Relaxed structures from a DFT study of a free-standing 0.57 nm diameter [110] nanowire of IrAl (Pm-3m); 8 atoms per repeat

They can include metastable forms, forms that only their symmetry keeps from distorting, and reference structures, such as a clean host or a free molecule. Many lattices were held, and may come from another functional.

A wire (4 Al and 4 Ir atoms), relaxed in PBEsol:
8
Lattice="4.2341 0 0 0 16 0 0 -8 13.8564" pbc="T F F"
Al 2.117 2.962 4.975
Al 0 5.038 4.975
Ir 0 2.923 6.251
Ir 2.117 5.077 6.251
Al 2.117 2.505 7.582
Al 0 5.495 7.582
Ir 0 3.478 8.905
Ir 2.117 4.523 8.905

A wire (4 Al and 4 Ir atoms), relaxed in r2SCAN:
8
Lattice="4.2341 0 0 0 16 0 0 -8 13.8564" pbc="T F F"
Al 2.117 2.975 4.976
Al 0 5.025 4.975
Ir 0 2.914 6.236
Ir 2.117 5.086 6.236
Al 2.117 2.541 7.579
Al 0 5.459 7.579
Ir 0 3.463 8.922
Ir 2.117 4.537 8.922
